Relaxed point defects in Co3Ni2O8 (Imm2)

Each is one defect in a periodic cell, named by the atoms that it adds and removes. Nearby atoms may have rearranged, and its site needn't be the most stable one. Unless it was free, the lattice is the bulk crystal's, which may come from another functional.

One O vacancy (Co24Ni16O63), relaxed in r2SCAN:
103
Lattice="-5.6436 5.6333 7.9576 5.6436 5.6333 7.9576 5.6436 5.6333 -7.9576" pbc="T T T"
Ni 4.253 5.656 -5.985
O 4.086 5.646 -4.089
Co 2.816 4.202 -3.96
Co 2.815 7.079 -3.951
O 4.066 8.452 -3.851
O 7.222 8.452 -3.852
Co 5.643 5.632 -3.001
O 2.824 4.057 -2.1
O 2.819 7.229 -2.096
O 2.825 9.688 -2.099
O 8.462 9.689 -2.099
Ni 1.438 2.832 -2.001
Ni 1.434 8.463 -1.995
Ni 4.212 8.453 -2.005
Ni 7.076 8.453 -2.005
O 5.644 7.184 -1.893
O 5.643 9.72 -1.894
O 1.261 2.829 -0.09
O 1.264 8.468 -0.089
O 4.381 8.451 -0.108
O 6.906 8.451 -0.106
Co -0.001 4.27 0.026
Co 0 7.027 0.034
Co 5.644 7.015 0.022
Co 0 9.912 0.041
Co 5.644 9.892 0.023
O 1.242 5.646 0.137
O 4.399 5.637 0.134
O 1.226 11.317 0.147
O 4.401 11.27 0.134
O 6.888 11.27 0.134
O 10.062 11.317 0.146
Co 2.828 8.453 0.985
Co 8.459 8.453 0.985
O -0.001 4.406 1.881
O -0.001 6.87 1.887
O 5.643 6.869 1.879
O 5.644 10.042 1.879
O -0.001 10.12 1.898
O 5.644 12.51 1.875
Ni -1.39 5.64 1.978
Ni 1.389 5.64 1.978
Ni 4.256 5.638 1.975
Ni 1.389 11.29 1.971
Ni 4.261 11.271 1.976
Ni 7.026 11.271 1.977
O 2.823 4.372 2.087
O 2.823 6.905 2.087
O 2.877 9.971 2.097
O 8.412 9.972 2.098
O 2.821 12.541 2.086
O 8.465 12.541 2.087
O -1.561 5.64 3.877
O 1.56 5.64 3.876
O 4.085 5.64 3.877
O 1.558 11.279 3.867
O 4.09 11.276 3.878
O 7.197 11.276 3.878
Co -2.823 4.201 4.004
Co 2.822 4.201 4.004
Co -2.824 7.079 4.005
Co 2.824 7.08 4.003
Co 2.827 9.836 3.996
Co 2.829 12.713 4.006
O -1.581 8.457 4.107
O 1.582 8.458 4.106
O 4.07 8.456 4.116
O 7.218 8.457 4.118
O 4.07 14.094 4.12
O 7.217 14.093 4.12
Co 0 5.637 4.958
Co 5.639 5.635 4.957
Co 5.643 11.283 4.967
O -2.823 7.23 5.859
O 2.824 7.23 5.857
Ni -1.432 8.458 5.95
Ni 1.432 8.458 5.949
O 2.82 9.69 5.856
O 2.826 12.863 5.861
Ni 4.206 8.465 5.954
Ni 4.209 14.097 5.962
O 0 7.188 6.06
O 5.644 7.194 6.055
O 0 9.722 6.065
O 5.643 9.731 6.07
O 5.643 12.831 6.077
O 5.644 15.366 6.081
O -1.26 8.456 7.848
O 1.261 8.456 7.849
O 4.38 8.462 7.863
O 4.379 14.102 7.868
Co 0.001 7.015 7.978
Co 5.642 7.018 7.953
Co 0 9.893 7.98
O 1.245 11.271 8.093
O 4.4 11.28 8.094
Co -2.809 8.456 8.937
Co 2.809 8.456 8.938
O 0 10.041 9.836
Ni 1.387 11.272 9.933
O 2.819 10.006 10.045
O 2.819 12.538 10.046
O 1.557 11.273 11.836
